Relaxed structures from a DFT study of Ti(NMe2)4 adsorbed on bare Mo(110)

They can include metastable forms and reference structures, such as a clean host or a free molecule. Learned potentials proposed many of the starting structures, and made any amorphous part.

A slab (C8H24Mo64N4Ti), relaxed in r2SCAN+rVV10 with the first 32 atoms held:
101
Lattice="10.8912 0 0 -3.6304 10.2683 0 0 0 31" pbc="T T F"
Mo 0.908 1.284 5
Mo 3.63 1.284 5
Mo 6.353 1.284 5
Mo 9.076 1.284 5
Mo 0 3.851 5
Mo 2.723 3.851 5
Mo 5.446 3.851 5
Mo 8.168 3.851 5
Mo -0.908 6.418 5
Mo 1.815 6.418 5
Mo 4.538 6.418 5
Mo 7.261 6.418 5
Mo -1.815 8.985 5
Mo 0.908 8.985 5
Mo 3.63 8.985 5
Mo 6.353 8.985 5
Mo 0 0 7.223
Mo 2.723 0 7.223
Mo 5.446 0 7.223
Mo 8.168 0 7.223
Mo -0.908 2.567 7.223
Mo 1.815 2.567 7.223
Mo 4.538 2.567 7.223
Mo 7.261 2.567 7.223
Mo -1.815 5.134 7.223
Mo 0.908 5.134 7.223
Mo 3.63 5.134 7.223
Mo 6.353 5.134 7.223
Mo -2.723 7.701 7.223
Mo 0 7.701 7.223
Mo 2.723 7.701 7.223
Mo 5.446 7.701 7.223
Mo 9.081 1.279 9.443
Mo 5.445 3.852 9.447
Mo 1.821 6.415 9.443
Mo 7.287 6.399 9.441
Mo -1.817 8.985 9.447
Mo 3.629 8.986 9.445
Mo 0.902 1.287 9.455
Mo 3.633 1.282 9.458
Mo 6.355 1.281 9.454
Mo -0.022 3.866 9.467
Mo 2.717 3.855 9.455
Mo 8.149 3.861 9.459
Mo -0.924 6.432 9.459
Mo 4.56 6.405 9.465
Mo 0.91 8.984 9.454
Mo 6.372 8.968 9.465
Mo 7.242 2.534 11.545
Mo 0.024 7.73 11.545
Mo 5.461 7.69 11.542
Mo 2.723 0.021 11.571
Mo 10.879 0.012 11.573
Mo -0.896 2.538 11.58
Mo 1.832 2.555 11.586
Mo 4.518 2.56 11.571
Mo 0.939 5.133 11.58
Mo 3.615 5.142 11.574
Mo 2.732 7.723 11.57
Mo 1.829 10.258 11.59
Mo 4.521 10.252 11.57
Mo 9.037 5.162 11.747
Mo 6.361 5.103 11.767
Mo -2.691 7.704 11.768
H -0.54 2.825 13.766
H 0.788 4.706 13.766
N -1.337 4.797 13.884
H 8.574 2.918 14.046
N 6.001 5.08 13.99
H 3.888 5.327 14.027
H 0.106 6.35 14.044
N -2.793 8.05 13.991
H 7.156 9.957 14.031
H 6.741 3.098 14.244
Ti 7.843 6.005 14.195
H 4.805 6.833 14.186
H -0.678 8.018 14.248
H 6.045 8.588 14.185
C 9.523 3.393 14.278
C -0.024 5.297 14.277
H 4.995 3.255 14.376
H -1.412 9.61 14.381
C 4.805 5.778 14.466
C 7.038 8.941 14.467
C 5.95 3.749 14.615
C -1.557 8.544 14.618
H 9.735 3.243 15.345
H 0.189 5.148 15.344
H 4.693 5.686 15.555
H 7.086 9.074 15.557
H 6.043 3.83 15.708
H -1.604 8.428 15.711
N 8.04 5.866 16.14
H 6.307 7.085 16.143
H -1.186 4.693 16.657
C 6.998 6.599 16.835
C 8.904 5.26 17.121
H 6.398 5.938 17.48
H 7.417 7.388 17.48
H 8.347 4.574 17.78
H -1.525 6.018 17.774

A slab (C8H24Mo64N4Ti), relaxed in r2SCAN+rVV10 with the first 32 atoms held:
101
Lattice="10.8912 0 0 -3.6304 10.2683 0 0 0 31" pbc="T T F"
Mo 0.908 1.284 5
Mo 3.63 1.284 5
Mo 6.353 1.284 5
Mo 9.076 1.284 5
Mo 0 3.851 5
Mo 2.723 3.851 5
Mo 5.446 3.851 5
Mo 8.168 3.851 5
Mo -0.908 6.418 5
Mo 1.815 6.418 5
Mo 4.538 6.418 5
Mo 7.261 6.418 5
Mo -1.815 8.985 5
Mo 0.908 8.985 5
Mo 3.63 8.985 5
Mo 6.353 8.985 5
Mo 0 0 7.223
Mo 2.723 0 7.223
Mo 5.446 0 7.223
Mo 8.168 0 7.223
Mo -0.908 2.567 7.223
Mo 1.815 2.567 7.223
Mo 4.538 2.567 7.223
Mo 7.261 2.567 7.223
Mo -1.815 5.134 7.223
Mo 0.908 5.134 7.223
Mo 3.63 5.134 7.223
Mo 6.353 5.134 7.223
Mo -2.723 7.701 7.223
Mo 0 7.701 7.223
Mo 2.723 7.701 7.223
Mo 5.446 7.701 7.223
Mo 0.914 1.284 9.437
Mo 3.624 1.288 9.45
Mo 2.715 3.857 9.445
Mo 5.437 3.857 9.446
Mo -0.904 6.418 9.425
Mo 4.542 6.417 9.441
Mo 3.635 8.982 9.449
Mo 6.365 8.976 9.442
Mo 6.359 1.288 9.456
Mo 9.088 1.273 9.451
Mo 8.167 3.841 9.463
Mo -0.019 3.865 9.466
Mo 1.789 6.428 9.474
Mo 7.279 6.406 9.466
Mo -1.798 8.972 9.465
Mo 0.897 9.002 9.469
Mo 7.232 2.549 11.529
Mo -0.86 2.515 11.605
Mo 1.849 2.574 11.558
Mo 4.52 2.599 11.574
Mo 3.634 5.122 11.586
Mo 6.312 5.145 11.584
Mo 0.881 5.203 11.611
Mo 2.759 7.664 11.565
Mo 5.448 7.701 11.58
Mo 8.183 7.652 11.602
Mo -3.621 10.241 11.555
Mo 4.551 10.241 11.572
Mo 1.841 10.265 11.564
Mo 2.728 0.025 11.662
Mo 9.071 5.095 11.717
Mo -0.044 7.753 11.778
N -0.157 9.352 13.476
H 9.262 2.412 13.64
H 2.004 9.522 13.563
N 9.031 4.521 13.901
H -0.09 3.348 13.96
Ti -0.813 6.272 14.141
H 2.37 7.182 14.107
H -2.198 9.418 14.062
C -1.156 3.278 14.192
H 7.21 3.465 14.163
H 7.053 5.232 14.194
C 1.082 9.732 14.16
H 7.216 7.405 14.341
C -1.225 9.762 14.41
H 4.701 0.517 14.467
H 2.386 0.592 14.488
C 7.696 4.4 14.491
H 2.951 5.591 14.616
C 2.263 6.413 14.877
N 0.895 5.962 14.96
H 1.234 9.109 15.053
H 9.627 2.973 15.242
C 7.568 7.484 15.376
H -1.043 9.354 15.409
N -1.944 7.067 15.505
H 7.754 4.386 15.59
H 7.439 8.534 15.684
H 1.302 4.073 15.832
H 2.595 6.837 15.837
C 0.752 5 16.043
H 6.901 6.879 16.01
H -0.298 4.74 16.21
C -1.51 7.268 16.874
H 1.135 5.413 16.987
H -0.445 7.072 16.988
H -1.696 8.304 17.197
H -2.063 6.62 17.572

The free adsorbate (C8H24N4Ti), relaxed in r2SCAN+rVV10:
37
C8H24N4Ti
Ti -0.007 0.02 -0.012
C -2.21 -1.853 0.254
N -1.781 -0.619 -0.364
C -2.832 0.003 -1.131
H -3.078 -1.697 0.914
H -2.503 -2.604 -0.496
H -1.407 -2.283 0.859
H -3.18 -0.65 -1.945
H -2.485 0.938 -1.573
H -3.709 0.232 -0.505
C 2.571 -0.445 -1.335
N 1.274 -0.996 -1.011
C 1.084 -2.311 -1.576
H 2.721 -0.371 -2.423
H 2.682 0.556 -0.911
H 3.385 -1.07 -0.939
H 0.096 -2.699 -1.327
H 1.835 -3.022 -1.2
H 1.173 -2.298 -2.673
C 0.113 2.193 -1.858
N 0.143 1.873 -0.447
C 0.359 3.03 0.384
H -0.021 1.287 -2.458
H 1.047 2.673 -2.187
H -0.713 2.878 -2.103
H 0.383 2.742 1.436
H 1.312 3.527 0.146
H -0.436 3.779 0.25
C 1.535 -0.822 2.478
N 0.396 -0.209 1.84
C -0.612 0.21 2.79
H 2.265 -1.133 1.73
H 2.028 -0.129 3.175
H 1.244 -1.71 3.061
H -1.47 0.651 2.274
H -0.982 -0.634 3.392
H -0.221 0.963 3.49

A slab (C8H24Mo64N4Ti), relaxed in rev-vdW-DF2 with the first 32 atoms held:
101
Lattice="10.9054 0 0 -3.6351 10.2817 0 0 0 31.0403" pbc="T T F"
Mo 0.909 1.286 5.006
Mo 3.635 1.286 5.006
Mo 6.361 1.286 5.006
Mo 9.088 1.286 5.006
Mo 0 3.856 5.006
Mo 2.727 3.856 5.006
Mo 5.453 3.856 5.006
Mo 8.179 3.856 5.006
Mo -0.909 6.426 5.006
Mo 1.817 6.426 5.006
Mo 4.544 6.426 5.006
Mo 7.27 6.426 5.006
Mo -1.817 8.997 5.006
Mo 0.909 8.997 5.006
Mo 3.635 8.997 5.006
Mo 6.361 8.997 5.006
Mo 0 0 7.232
Mo 2.727 0 7.232
Mo 5.453 0 7.232
Mo 8.179 0 7.232
Mo -0.909 2.57 7.232
Mo 1.817 2.57 7.232
Mo 4.544 2.57 7.232
Mo 7.27 2.57 7.232
Mo -1.817 5.141 7.232
Mo 0.909 5.141 7.232
Mo 3.635 5.141 7.232
Mo 6.361 5.141 7.232
Mo -2.727 7.711 7.232
Mo 0 7.711 7.232
Mo 2.727 7.711 7.232
Mo 5.453 7.711 7.232
Mo 0.904 1.288 9.464
Mo 3.638 1.283 9.466
Mo 6.363 1.283 9.464
Mo 9.092 1.28 9.453
Mo -0.024 3.872 9.477
Mo 2.722 3.859 9.464
Mo 5.453 3.858 9.46
Mo 8.159 3.869 9.473
Mo -0.929 6.44 9.473
Mo 1.823 6.424 9.453
Mo 4.567 6.412 9.476
Mo 7.297 6.407 9.454
Mo -1.82 8.995 9.46
Mo 0.911 8.996 9.464
Mo 3.634 8.997 9.456
Mo 6.382 8.979 9.475
Mo 2.726 0.021 11.587
Mo 10.895 0.013 11.582
Mo -0.899 2.544 11.588
Mo 7.252 2.538 11.56
Mo 1.835 2.558 11.598
Mo 4.523 2.562 11.586
Mo 0.936 5.141 11.588
Mo 3.619 5.146 11.583
Mo 0.023 7.739 11.56
Mo 2.736 7.731 11.584
Mo 5.472 7.697 11.558
Mo 1.83 10.272 11.605
Mo 4.529 10.265 11.584
Mo 6.372 5.108 11.794
Mo 9.043 5.172 11.777
Mo -2.693 7.712 11.795
H -0.547 2.821 13.777
H 0.795 4.724 13.776
N -1.342 4.805 13.916
N 5.998 5.084 14.014
H 3.877 5.344 14.046
N -2.799 8.07 14.015
H 8.572 2.921 14.081
H 0.099 6.374 14.081
H 7.144 9.978 14.051
Ti 7.846 6.017 14.229
H 4.809 6.855 14.197
H 6.037 8.59 14.198
H 6.737 3.091 14.271
C 9.533 3.395 14.305
C -0.024 5.309 14.304
H -0.674 8.048 14.274
H 4.979 3.253 14.395
H -1.421 9.647 14.4
C 4.803 5.795 14.488
C 7.033 8.954 14.491
C 5.94 3.749 14.641
C -1.563 8.574 14.644
H -1.145 3.238 15.378
H 0.201 5.148 15.377
H 4.689 5.709 15.586
H 7.074 9.086 15.589
H 6.027 3.83 15.743
H -1.611 8.463 15.746
N 8.019 5.893 16.19
H 6.276 7.117 16.237
H -1.202 4.71 16.675
C 6.985 6.619 16.913
C 8.9 5.274 17.156
H 6.394 5.943 17.567
H 7.419 7.403 17.569
H 8.347 4.574 17.818
H -1.535 6.03 17.82

A slab (C8H24Mo64N4Ti), relaxed in vdW-DF2 with the first 32 atoms held:
101
Lattice="11.1831 0 0 -3.7277 10.5435 0 0 0 31.8308" pbc="T T F"
Mo 0.932 1.318 5.134
Mo 3.727 1.318 5.134
Mo 6.523 1.318 5.134
Mo 9.319 1.318 5.134
Mo 0 3.954 5.134
Mo 2.796 3.954 5.134
Mo 5.592 3.954 5.134
Mo 8.387 3.954 5.134
Mo -0.932 6.59 5.134
Mo 1.864 6.59 5.134
Mo 4.66 6.59 5.134
Mo 7.456 6.59 5.134
Mo -1.864 9.226 5.134
Mo 0.932 9.226 5.134
Mo 3.727 9.226 5.134
Mo 6.523 9.226 5.134
Mo 0 0 7.417
Mo 2.796 0 7.417
Mo 5.592 0 7.417
Mo 8.387 0 7.417
Mo -0.932 2.636 7.417
Mo 1.864 2.636 7.417
Mo 4.66 2.636 7.417
Mo 7.456 2.636 7.417
Mo -1.864 5.272 7.417
Mo 0.932 5.272 7.417
Mo 3.727 5.272 7.417
Mo 6.523 5.272 7.417
Mo -2.796 7.907 7.417
Mo 0 7.907 7.417
Mo 2.796 7.907 7.417
Mo 5.592 7.907 7.417
Mo 0.932 1.319 9.7
Mo 3.732 1.315 9.707
Mo 6.527 1.317 9.705
Mo 9.322 1.314 9.694
Mo -0.028 3.973 9.723
Mo 2.794 3.953 9.701
Mo 5.593 3.957 9.707
Mo 8.361 3.98 9.727
Mo -0.965 6.606 9.727
Mo 1.868 6.588 9.694
Mo 4.686 6.571 9.72
Mo 7.487 6.566 9.714
Mo -1.866 9.222 9.708
Mo 0.935 9.222 9.705
Mo 3.725 9.227 9.699
Mo 6.55 9.207 9.721
Mo 5.607 7.898 11.842
Mo -0.007 0.025 11.862
Mo 2.797 0.02 11.877
Mo -0.921 2.605 11.854
Mo 1.883 2.622 11.886
Mo 4.641 2.629 11.878
Mo 7.441 2.611 11.856
Mo 0.962 5.271 11.855
Mo 3.701 5.27 11.861
Mo 0.021 7.927 11.857
Mo 2.801 7.926 11.878
Mo 1.88 10.532 11.897
Mo 4.644 10.531 11.877
Mo 6.541 5.239 12.152
Mo 9.241 5.324 12.164
Mo -2.755 7.901 12.15
H -0.715 2.94 14.402
H 0.695 4.88 14.421
N -1.445 4.954 14.409
N 6.138 5.269 14.465
H 4.022 5.608 14.541
N -2.887 8.269 14.464
H 7.325 10.178 14.532
H 8.711 3.084 14.589
H 0.016 6.507 14.607
H 4.991 7.078 14.641
Ti 8.021 6.19 14.714
H -0.758 8.245 14.749
H 6.225 8.804 14.658
H 6.817 3.255 14.774
H 5.075 3.461 14.892
C 9.658 3.536 14.864
C -0.125 5.466 14.878
H -1.49 9.838 14.88
C 4.952 6.035 14.953
C 7.208 9.166 14.955
C 6.04 3.928 15.126
C -1.634 8.774 15.113
H 9.788 3.442 15.949
H -0.007 5.369 15.964
H 4.871 5.983 16.045
H 7.245 9.27 16.046
H 6.127 4.031 16.216
H -1.692 8.657 16.204
N 8.11 6.127 16.728
H 6.388 7.394 16.805
H -1.416 4.904 17.257
C 7.083 6.885 17.469
C 8.977 5.482 17.721
H 6.492 6.223 18.122
H 7.542 7.65 18.116
H 8.401 4.802 18.37
H -1.733 6.227 18.381
